Relaxed surfaces of OsPt19Ni16Co4 (I4/m)

Miller indices refer to the conventional cell with roughly a = 12.1 Å, c = 7.2 Å. A slab's termination, or an adsorbate's site, needn't be the most stable one. Unless it was free, the lattice is the bulk crystal's, which may come from another functional.

A (121) slab (8 Co, 32 Ni, 2 Os and 38 Pt atoms, net moment 64.9 μB), relaxed in r2SCAN with the first 40 atoms held:
80
Lattice="9.2792 0 0 4.185 13.1205 0 0 0 20.9208" pbc="T T F"
Co 1.837 0.522 6.01
Pt 6.492 0.551 5.993
Pt 4.13 1.866 5.986
Ni 8.697 1.863 6.031
Ni 6.401 3.142 6.011
Pt 1.758 3.174 5.983
Ni 4.02 4.447 6.003
Pt 8.677 4.471 6.01
Pt 6.32 5.83 6.004
Ni 10.944 5.76 5.994
Pt 3.962 7.132 6.003
Co 8.57 7.074 6.016
Ni 6.202 8.405 5.983
Pt 10.875 8.426 5.979
Ni 3.835 9.727 5.975
Pt 8.496 9.736 5.983
Ni 10.767 11.007 5.997
Pt 6.15 11.069 6
Ni 8.416 12.319 5.981
Pt 13.057 12.403 5.995
Pt 3.34 0.424 8.146
Ni 7.953 0.46 8.139
Pt 0.948 1.752 8.144
Ni 5.623 1.773 8.115
Co 3.245 3.061 8.133
Os 7.884 3.061 8.133
Pt 5.541 4.37 8.122
Pt 3.15 5.699 8.12
Ni 7.816 5.663 8.126
Pt 10.063 6.996 8.138
Ni 3.039 8.33 8.127
Pt 7.685 8.312 8.141
Pt 5.337 9.621 8.133
Co 9.977 9.621 8.133
Ni 7.635 10.913 8.139
Pt 12.268 10.931 8.125
Pt 9.891 12.247 8.128
Ni 5.263 12.258 8.109
Ni 10.145 4.35 8.151
Ni 5.411 6.984 8.157
Pt 7.104 1.68 10.237
Ni 4.86 0.324 10.308
Pt 0.19 0.353 10.257
Ni 2.479 1.667 10.275
Pt 4.757 2.991 10.27
Ni 9.344 2.985 10.282
Pt 2.378 4.29 10.257
Ni 7.023 4.296 10.27
Co 4.652 5.597 10.329
Pt 9.289 5.591 10.261
Ni 2.298 6.888 10.329
Pt 6.932 6.905 10.264
Pt 4.558 8.224 10.269
Ni 9.221 8.216 10.301
Ni 6.819 9.519 10.319
Pt 11.479 9.518 10.289
Pt 9.11 10.834 10.265
Ni 4.441 10.863 10.294
Pt 6.74 12.143 10.26
Co 11.388 12.152 10.32
Os 10.7 8.12 12.336
Ni 1.722 0.265 12.405
Pt 3.957 1.547 12.406
Co 8.612 1.599 12.39
Pt 1.601 2.841 12.41
Ni 6.235 2.903 12.419
Ni 3.875 4.242 12.402
Pt 8.495 4.174 12.424
Ni 10.764 5.55 12.433
Ni 8.534 6.788 12.427
Co 6.077 8.146 12.412
Pt 8.359 9.383 12.425
Pt 5.949 10.723 12.421
Ni 10.651 10.737 12.445
Ni 8.252 12.057 12.422
Pt 12.884 12.062 12.447
Pt 6.311 0.243 12.457
Pt 6.145 5.507 12.463
Pt 3.741 6.829 12.464
Ni 3.614 9.494 12.463

A (121) slab with N added as an adsorbate (8 Co, 1 N, 32 Ni, 2 Os and 38 Pt atoms, net moment 62.4 μB), relaxed in r2SCAN with the first 40 atoms held:
81
Lattice="9.2792 0 0 4.185 13.1205 0 0 0 20.9208" pbc="T T F"
Co 1.837 0.522 6.01
Pt 6.492 0.551 5.993
Pt 4.13 1.866 5.986
Ni 8.697 1.863 6.031
Ni 6.401 3.142 6.011
Pt 1.758 3.174 5.983
Ni 4.02 4.447 6.003
Pt 8.677 4.471 6.01
Pt 6.32 5.83 6.004
Ni 10.944 5.76 5.994
Pt 3.962 7.132 6.003
Co 8.57 7.074 6.016
Ni 6.202 8.405 5.983
Pt 10.875 8.426 5.979
Ni 3.835 9.727 5.975
Pt 8.496 9.736 5.983
Ni 10.767 11.007 5.997
Pt 6.15 11.069 6
Ni 8.416 12.319 5.981
Pt 13.057 12.403 5.995
Pt 3.34 0.424 8.146
Ni 7.953 0.46 8.139
Pt 0.948 1.752 8.144
Ni 5.623 1.773 8.115
Co 3.245 3.061 8.133
Os 7.884 3.061 8.133
Pt 5.541 4.37 8.122
Pt 3.15 5.699 8.12
Ni 7.816 5.663 8.126
Pt 10.063 6.996 8.138
Ni 3.039 8.33 8.127
Pt 7.685 8.312 8.141
Pt 5.337 9.621 8.133
Co 9.977 9.621 8.133
Ni 7.635 10.913 8.139
Pt 12.268 10.931 8.125
Pt 9.891 12.247 8.128
Ni 5.263 12.258 8.109
Ni 10.145 4.35 8.151
Ni 5.411 6.984 8.157
Pt 0.191 0.351 10.246
Pt 7.104 1.675 10.235
Pt 11.47 9.505 10.244
Ni 4.855 0.324 10.305
Ni 2.479 1.67 10.267
Pt 4.757 2.988 10.267
Ni 9.341 2.997 10.276
Pt 2.376 4.291 10.259
Ni 7.034 4.292 10.262
Co 4.664 5.591 10.31
Pt 9.311 5.629 10.293
Ni 2.323 6.893 10.311
Pt 6.934 6.899 10.265
Pt 4.546 8.228 10.276
Ni 9.208 8.242 10.28
Ni 6.807 9.525 10.303
Pt 9.121 10.837 10.28
Ni 4.428 10.86 10.296
Pt 6.739 12.146 10.257
Co 11.389 12.137 10.333
Os 10.652 8.042 12.35
Ni 1.723 0.254 12.41
Pt 3.955 1.537 12.404
Co 8.606 1.596 12.39
Pt 1.598 2.826 12.403
Ni 6.238 2.895 12.414
Ni 3.879 4.197 12.409
Pt 8.494 4.158 12.422
Pt 3.758 6.744 12.432
Co 6.043 8.125 12.416
Pt 8.277 9.353 12.393
Pt 5.942 10.729 12.413
Ni 8.24 12.055 12.427
Pt 12.895 12.102 12.433
Pt 6.301 0.238 12.453
Pt 6.147 5.484 12.455
Ni 10.755 5.517 12.468
Ni 8.492 6.778 12.464
Ni 3.697 9.468 12.506
Ni 10.592 10.781 12.508
N 11.371 9.349 13.349

A (121) slab with N added as an adsorbate (8 Co, 1 N, 32 Ni, 2 Os and 38 Pt atoms, net moment 62.6 μB), relaxed in r2SCAN with the first 40 atoms held:
81
Lattice="9.2792 0 0 4.185 13.1205 0 0 0 20.9208" pbc="T T F"
Co 1.837 0.522 6.01
Pt 6.492 0.551 5.993
Pt 4.13 1.866 5.986
Ni 8.697 1.863 6.031
Ni 6.401 3.142 6.011
Pt 1.758 3.174 5.983
Ni 4.02 4.447 6.003
Pt 8.677 4.471 6.01
Pt 6.32 5.83 6.004
Ni 10.944 5.76 5.994
Pt 3.962 7.132 6.003
Co 8.57 7.074 6.016
Ni 6.202 8.405 5.983
Pt 10.875 8.426 5.979
Ni 3.835 9.727 5.975
Pt 8.496 9.736 5.983
Ni 10.767 11.007 5.997
Pt 6.15 11.069 6
Ni 8.416 12.319 5.981
Pt 13.057 12.403 5.995
Pt 3.34 0.424 8.146
Ni 7.953 0.46 8.139
Pt 0.948 1.752 8.144
Ni 5.623 1.773 8.115
Co 3.245 3.061 8.133
Os 7.884 3.061 8.133
Pt 5.541 4.37 8.122
Pt 3.15 5.699 8.12
Ni 7.816 5.663 8.126
Pt 10.063 6.996 8.138
Ni 3.039 8.33 8.127
Pt 7.685 8.312 8.141
Pt 5.337 9.621 8.133
Co 9.977 9.621 8.133
Ni 7.635 10.913 8.139
Pt 12.268 10.931 8.125
Pt 9.891 12.247 8.128
Ni 5.263 12.258 8.109
Ni 10.145 4.35 8.151
Ni 5.411 6.984 8.157
Pt 7.099 1.672 10.236
Pt 0.184 0.341 10.252
Ni 4.854 0.319 10.303
Ni 2.471 1.664 10.27
Pt 4.744 2.981 10.266
Ni 9.343 2.978 10.271
Pt 2.369 4.311 10.277
Ni 7.021 4.289 10.261
Co 4.659 5.587 10.316
Pt 9.289 5.586 10.262
Ni 2.287 6.903 10.318
Pt 6.947 6.903 10.282
Pt 4.55 8.219 10.257
Ni 9.232 8.21 10.297
Ni 6.809 9.517 10.31
Pt 11.484 9.524 10.277
Pt 9.113 10.831 10.258
Ni 4.436 10.855 10.287
Pt 6.733 12.138 10.258
Co 11.379 12.146 10.321
Ni 1.696 0.233 12.409
Pt 3.939 1.518 12.401
Co 8.604 1.553 12.391
Pt 1.588 2.81 12.405
Ni 6.203 2.869 12.419
Pt 8.455 4.081 12.403
Ni 3.869 4.198 12.408
Pt 3.785 6.797 12.428
Co 6.065 8.124 12.414
Os 10.681 8.122 12.413
Pt 8.312 9.414 12.396
Pt 5.918 10.703 12.414
Ni 10.647 10.698 12.441
Ni 8.225 12.042 12.424
Pt 12.863 12.037 12.442
Pt 6.289 0.211 12.45
Ni 10.779 5.422 12.525
Pt 6.138 5.461 12.453
Ni 8.41 6.745 12.525
Ni 3.587 9.447 12.452
N 9.999 6.79 13.41

A (121) slab with N added as an adsorbate (8 Co, 1 N, 32 Ni, 2 Os and 38 Pt atoms, net moment 63.2 μB), relaxed in r2SCAN with the first 40 atoms held:
81
Lattice="9.2792 0 0 4.185 13.1205 0 0 0 20.9208" pbc="T T F"
Co 1.837 0.522 6.01
Pt 6.492 0.551 5.993
Pt 4.13 1.866 5.986
Ni 8.697 1.863 6.031
Ni 6.401 3.142 6.011
Pt 1.758 3.174 5.983
Ni 4.02 4.447 6.003
Pt 8.677 4.471 6.01
Pt 6.32 5.83 6.004
Ni 10.944 5.76 5.994
Pt 3.962 7.132 6.003
Co 8.57 7.074 6.016
Ni 6.202 8.405 5.983
Pt 10.875 8.426 5.979
Ni 3.835 9.727 5.975
Pt 8.496 9.736 5.983
Ni 10.767 11.007 5.997
Pt 6.15 11.069 6
Ni 8.416 12.319 5.981
Pt 13.057 12.403 5.995
Pt 3.34 0.424 8.146
Ni 7.953 0.46 8.139
Pt 0.948 1.752 8.144
Ni 5.623 1.773 8.115
Co 3.245 3.061 8.133
Os 7.884 3.061 8.133
Pt 5.541 4.37 8.122
Pt 3.15 5.699 8.12
Ni 7.816 5.663 8.126
Pt 10.063 6.996 8.138
Ni 3.039 8.33 8.127
Pt 7.685 8.312 8.141
Pt 5.337 9.621 8.133
Co 9.977 9.621 8.133
Ni 7.635 10.913 8.139
Pt 12.268 10.931 8.125
Pt 9.891 12.247 8.128
Ni 5.263 12.258 8.109
Ni 10.145 4.35 8.151
Ni 5.411 6.984 8.157
Pt 7.106 1.677 10.232
Pt 6.926 6.897 10.244
Ni 4.864 0.321 10.305
Pt 0.193 0.358 10.255
Ni 2.48 1.672 10.271
Pt 4.754 2.98 10.257
Ni 9.344 2.995 10.277
Pt 2.381 4.31 10.271
Ni 7.025 4.289 10.266
Co 4.647 5.594 10.319
Pt 9.301 5.597 10.27
Ni 2.302 6.899 10.294
Pt 4.55 8.2 10.276
Ni 9.212 8.199 10.3
Ni 6.817 9.522 10.316
Pt 11.491 9.498 10.29
Pt 9.122 10.835 10.266
Ni 4.449 10.86 10.291
Pt 6.743 12.144 10.254
Co 11.387 12.148 10.325
Ni 1.722 0.267 12.402
Pt 3.953 1.541 12.403
Co 8.607 1.603 12.389
Pt 1.599 2.844 12.406
Ni 6.228 2.911 12.412
Ni 3.901 4.189 12.401
Pt 8.476 4.161 12.419
Pt 6.143 5.498 12.441
Ni 8.408 6.828 12.404
Co 6.089 8.159 12.395
Os 10.625 8.207 12.395
Pt 8.337 9.421 12.443
Ni 3.667 9.531 12.434
Pt 5.945 10.743 12.414
Ni 10.648 10.778 12.445
Ni 8.245 12.073 12.423
Pt 12.878 12.087 12.448
Pt 6.309 0.258 12.459
Ni 10.741 5.486 12.495
Pt 3.816 6.829 12.526
N 11.288 6.916 13.455

A (121) slab with O added as an adsorbate (8 Co, 32 Ni, 1 O, 2 Os and 38 Pt atoms, net moment 63.1 μB), relaxed in r2SCAN with the first 40 atoms held:
81
Lattice="9.2792 0 0 4.185 13.1205 0 0 0 20.9208" pbc="T T F"
Co 1.837 0.522 6.01
Pt 6.492 0.551 5.993
Pt 4.13 1.866 5.986
Ni 8.697 1.863 6.031
Ni 6.401 3.142 6.011
Pt 1.758 3.174 5.983
Ni 4.02 4.447 6.003
Pt 8.677 4.471 6.01
Pt 6.32 5.83 6.004
Ni 10.944 5.76 5.994
Pt 3.962 7.132 6.003
Co 8.57 7.074 6.016
Ni 6.202 8.405 5.983
Pt 10.875 8.426 5.979
Ni 3.835 9.727 5.975
Pt 8.496 9.736 5.983
Ni 10.767 11.007 5.997
Pt 6.15 11.069 6
Ni 8.416 12.319 5.981
Pt 13.057 12.403 5.995
Pt 3.34 0.424 8.146
Ni 7.953 0.46 8.139
Pt 0.948 1.752 8.144
Ni 5.623 1.773 8.115
Co 3.245 3.061 8.133
Os 7.884 3.061 8.133
Pt 5.541 4.37 8.122
Pt 3.15 5.699 8.12
Ni 7.816 5.663 8.126
Pt 10.063 6.996 8.138
Ni 3.039 8.33 8.127
Pt 7.685 8.312 8.141
Pt 5.337 9.621 8.133
Co 9.977 9.621 8.133
Ni 7.635 10.913 8.139
Pt 12.268 10.931 8.125
Pt 9.891 12.247 8.128
Ni 5.263 12.258 8.109
Ni 10.145 4.35 8.151
Ni 5.411 6.984 8.157
Pt 7.099 1.672 10.237
Pt 0.185 0.343 10.253
Ni 4.853 0.321 10.305
Ni 2.473 1.665 10.269
Pt 4.746 2.983 10.265
Ni 9.343 2.981 10.271
Pt 2.37 4.311 10.275
Ni 7.023 4.29 10.262
Co 4.66 5.587 10.316
Pt 9.294 5.593 10.27
Ni 2.287 6.902 10.33
Pt 6.947 6.905 10.281
Pt 4.552 8.219 10.254
Ni 9.232 8.211 10.311
Ni 6.809 9.518 10.31
Pt 11.479 9.515 10.284
Pt 9.113 10.834 10.257
Ni 4.433 10.854 10.287
Pt 6.732 12.138 10.259
Co 11.381 12.143 10.319
Ni 1.698 0.24 12.409
Pt 3.942 1.525 12.401
Co 8.605 1.558 12.394
Pt 1.589 2.815 12.401
Ni 6.207 2.874 12.421
Pt 8.459 4.095 12.399
Ni 3.872 4.209 12.407
Pt 3.795 6.811 12.431
Co 6.076 8.133 12.413
Os 10.698 8.141 12.403
Ni 3.587 9.444 12.442
Pt 8.318 9.429 12.402
Pt 5.919 10.703 12.418
Ni 10.648 10.693 12.431
Pt 12.866 12.041 12.44
Ni 8.223 12.056 12.424
Pt 6.291 0.209 12.451
Ni 10.802 5.447 12.489
Pt 6.135 5.464 12.451
Ni 8.408 6.782 12.49
O 9.989 6.805 13.514

A (121) slab with O added as an adsorbate (8 Co, 32 Ni, 1 O, 2 Os and 38 Pt atoms, net moment 63.4 μB), relaxed in r2SCAN with the first 40 atoms held:
81
Lattice="9.2792 0 0 4.185 13.1205 0 0 0 20.9208" pbc="T T F"
Co 1.837 0.522 6.01
Pt 6.492 0.551 5.993
Pt 4.13 1.866 5.986
Ni 8.697 1.863 6.031
Ni 6.401 3.142 6.011
Pt 1.758 3.174 5.983
Ni 4.02 4.447 6.003
Pt 8.677 4.471 6.01
Pt 6.32 5.83 6.004
Ni 10.944 5.76 5.994
Pt 3.962 7.132 6.003
Co 8.57 7.074 6.016
Ni 6.202 8.405 5.983
Pt 10.875 8.426 5.979
Ni 3.835 9.727 5.975
Pt 8.496 9.736 5.983
Ni 10.767 11.007 5.997
Pt 6.15 11.069 6
Ni 8.416 12.319 5.981
Pt 13.057 12.403 5.995
Pt 3.34 0.424 8.146
Ni 7.953 0.46 8.139
Pt 0.948 1.752 8.144
Ni 5.623 1.773 8.115
Co 3.245 3.061 8.133
Os 7.884 3.061 8.133
Pt 5.541 4.37 8.122
Pt 3.15 5.699 8.12
Ni 7.816 5.663 8.126
Pt 10.063 6.996 8.138
Ni 3.039 8.33 8.127
Pt 7.685 8.312 8.141
Pt 5.337 9.621 8.133
Co 9.977 9.621 8.133
Ni 7.635 10.913 8.139
Pt 12.268 10.931 8.125
Pt 9.891 12.247 8.128
Ni 5.263 12.258 8.109
Ni 10.145 4.35 8.151
Ni 5.411 6.984 8.157
Pt 0.191 0.353 10.247
Pt 7.105 1.677 10.235
Ni 4.854 0.324 10.305
Ni 2.479 1.67 10.271
Pt 4.758 2.987 10.268
Ni 9.343 2.988 10.278
Pt 2.379 4.292 10.259
Ni 7.029 4.292 10.265
Co 4.669 5.588 10.308
Pt 9.297 5.603 10.263
Ni 2.3 6.894 10.324
Pt 6.933 6.903 10.265
Pt 4.549 8.226 10.269
Ni 9.221 8.225 10.298
Ni 6.806 9.525 10.298
Pt 11.476 9.51 10.272
Pt 9.117 10.835 10.276
Ni 4.429 10.858 10.296
Pt 6.737 12.146 10.255
Co 11.388 12.14 10.33
Pt 6.304 0.246 12.45
Ni 1.726 0.262 12.41
Pt 3.956 1.542 12.405
Co 8.607 1.604 12.393
Pt 1.602 2.838 12.404
Ni 6.237 2.905 12.415
Ni 3.886 4.2 12.406
Pt 8.494 4.164 12.417
Ni 10.754 5.544 12.436
Pt 3.759 6.752 12.423
Ni 8.516 6.79 12.429
Os 10.653 8.043 12.365
Co 6.042 8.13 12.42
Pt 8.282 9.355 12.388
Pt 5.955 10.739 12.417
Ni 8.238 12.062 12.423
Pt 12.894 12.097 12.43
Pt 6.154 5.498 12.46
Ni 3.722 9.466 12.491
Ni 10.58 10.804 12.514
O 11.374 9.354 13.482
